Relaxed point defects in LiGaSi2O6 (C2/c)

Each is one defect in a periodic cell, named by the atoms that it adds and removes. Nearby atoms may have rearranged, and its site needn't be the most stable one. Unless it was free, the lattice is the bulk crystal's, which may come from another functional.

One Ga vacancy (Ga11Li12O72Si24, net moment 3 μB), relaxed in r2SCAN:
119
Lattice="1.8303 -8.591 -4.9471 -2.9527 12.8864 -4.9416 8.4437 12.8864 -9.8996" pbc="T T T"
Ga 6.867 16.338 -18.557
O 7.815 12.847 -17.596
O 7.22 16.502 -16.606
O 7.352 10.625 -16.437
Si 7.948 12.087 -16.145
Li 5.944 15.008 -16.088
Ga 5.949 18.034 -16.079
O 4.65 16.487 -15.563
O 7.035 12.862 -15.049
O 8.828 8.705 -14.633
O 4.036 12.894 -14.595
O 6.269 9.266 -14.133
O 6.351 15.112 -14.075
O 6.322 17.895 -14.129
O 6.467 6.554 -13.99
Si 6.989 5.079 -13.668
Si 2.205 9.353 -13.668
Si 6.991 13.702 -13.661
Ga 5.026 7.737 -13.607
Si 7.791 9.298 -13.564
Li 4.991 10.818 -13.611
Ga 5.01 16.346 -13.612
Li 5.08 19.419 -13.566
Si 3.071 13.667 -13.541
O 8.231 10.846 -13.194
O 3.594 15.14 -13.221
O 8.521 5.017 -13.085
O 3.743 9.307 -13.082
O 3.755 17.895 -13.087
O 6.015 4.316 -12.615
O 6.026 12.915 -12.611
O 7.9 8.536 -12.148
O 3.127 12.867 -12.126
O 3.13 21.442 -12.123
O 5.409 7.882 -11.644
O 5.413 16.439 -11.649
O 5.544 2.046 -11.516
O 5.532 10.645 -11.548
O 0.82 6.321 -11.438
Si 6.071 3.519 -11.197
Si 1.332 7.796 -11.185
Si 6.071 12.112 -11.199
Li 4.129 6.38 -11.124
Si 6.935 7.804 -11.054
Ga 4.127 9.435 -11.127
Si 2.166 12.104 -11.063
Li 4.119 14.957 -11.139
Si 6.954 16.399 -11.067
Ga 4.103 18.018 -11.146
O 7.487 6.347 -10.723
O 2.721 10.645 -10.716
O 2.702 19.218 -10.729
O 2.865 7.891 -10.602
O 7.598 12.151 -10.608
O 7.524 14.969 -10.649
O 2.822 16.421 -10.618
O 5.104 4.279 -10.138
O 0.361 8.59 -10.134
O 5.103 12.867 -10.135
O 6.998 8.646 -9.671
O 2.251 4.295 -9.614
O 2.201 12.903 -9.648
O 4.487 0.702 -9.18
O -0.287 4.999 -9.159
O 4.506 9.32 -9.17
O 4.609 -2.075 -9.078
O 4.652 6.552 -9.053
O -0.164 2.243 -8.987
O -0.015 10.853 -9.031
Ga 3.201 -0.863 -8.655
Si 0.363 0.764 -8.703
Li 3.145 2.186 -8.677
Si 5.165 5.078 -8.723
Li -1.557 6.422 -8.657
Ga 3.239 7.736 -8.651
Si 0.454 9.307 -8.695
Li 3.246 10.819 -8.65
Si 1.256 5.08 -8.599
Si 6.04 9.379 -8.585
Si 1.234 13.69 -8.602
O 1.785 6.563 -8.3
O 1.913 0.68 -8.162
O 6.573 10.844 -8.245
O 1.862 15.106 -8.189
O 1.973 9.282 -8.123
O -0.587 8.668 -7.652
O 4.206 -4.284 -7.648
O 4.206 4.357 -7.637
O 1.197 12.865 -7.208
O 1.293 4.336 -7.149
O 3.59 -0.761 -6.711
O 3.669 2.044 -6.655
O 3.58 7.854 -6.7
O -1.097 6.379 -6.595
O -1.269 12.144 -6.53
Si 4.235 3.487 -6.263
Li 2.224 -2.187 -6.15
Ga 2.234 0.789 -6.174
Li 2.264 6.367 -6.199
Si -0.544 7.831 -6.238
Ga 2.3 9.44 -6.164
Li -2.425 10.714 -6.184
Si 0.32 3.509 -6.145
Si 5.116 7.798 -6.121
Si 0.283 12.1 -6.103
O 0.808 2.018 -5.904
O 1.06 -0.752 -5.827
O 0.882 10.64 -5.809
O 0.998 7.873 -5.677
O 3.288 4.214 -5.166
O -1.517 8.604 -5.204
O 0.373 4.252 -4.698
O 2.736 0.993 -4.341
Li 1.352 2.168 -3.742
Si -0.579 5.048 -3.658
O -0.039 6.518 -3.368
O -0.004 1.008 -3.087
O -0.536 4.262 -2.237
Ga 0.507 0.806 -1.265
